Relaxed point defects in TaWN (P4/nmm)

Each is one defect in a periodic cell, named by the atoms that it adds and removes. Nearby atoms may have rearranged, and its site needn't be the most stable one. Unless it was free, the lattice is the bulk crystal's, which may come from another functional.

One W vacancy (N20Ta20W19), relaxed in r2SCAN:
59
Lattice="-9.2427 -3.0809 0 -3.0809 9.2427 0 6.1618 -3.0809 -7.8509" pbc="T T T"
N -3.844 -3.851 -6.878
N -0.77 -3.858 -6.878
N -3.851 -0.77 -6.891
N -0.769 -0.772 -6.897
N 2.312 -0.769 -6.897
N -3.858 2.311 -6.878
N -0.772 2.31 -6.897
N 2.31 2.312 -6.897
N -0.77 5.392 -6.891
N 2.311 5.399 -6.878
Ta 0.77 0.77 -6.574
Ta -2.302 -2.307 -6.543
Ta 0.765 -2.32 -6.548
Ta 3.848 -2.302 -6.543
Ta -5.4 0.767 -6.543
Ta -2.32 0.775 -6.548
Ta 3.861 0.765 -6.548
Ta -2.307 3.843 -6.543
Ta -5.392 3.851 -6.538
Ta 0.775 3.861 -6.548
W -3.83 -3.875 -4.666
W -3.851 -0.77 -4.704
W -0.768 -0.765 -4.705
W 2.305 -0.768 -4.705
W -6.908 2.332 -4.666
W -3.872 2.335 -4.666
W -0.765 2.308 -4.705
W 2.308 2.305 -4.705
W -3.875 5.371 -4.666
W -0.77 5.392 -4.704
W -5.39 -2.308 -3.158
W -2.31 -2.324 -3.159
W -5.392 0.783 -3.159
W -2.312 0.767 -3.158
W 0.77 0.77 -3.155
W -8.459 3.852 -3.159
W -2.324 3.85 -3.159
W 0.767 3.853 -3.158
W -2.308 6.93 -3.158
Ta -6.93 -0.767 -1.306
Ta -3.851 -0.77 -1.306
Ta -0.772 -0.774 -1.306
Ta -10.013 2.311 -1.306
Ta -6.895 2.347 -1.349
Ta -3.888 2.348 -1.349
Ta -0.774 2.313 -1.306
Ta -10.01 5.39 -1.306
Ta -6.896 5.354 -1.349
Ta -3.888 5.355 -1.349
N -8.472 -2.311 -0.968
N -5.382 -2.319 -0.959
N -8.464 0.78 -0.959
N -5.392 0.764 -0.967
N -2.321 0.778 -0.959
N -8.479 3.851 -0.967
N -5.392 3.851 -0.951
N -2.304 3.851 -0.967
N -5.391 6.939 -0.967
N -2.319 6.922 -0.959
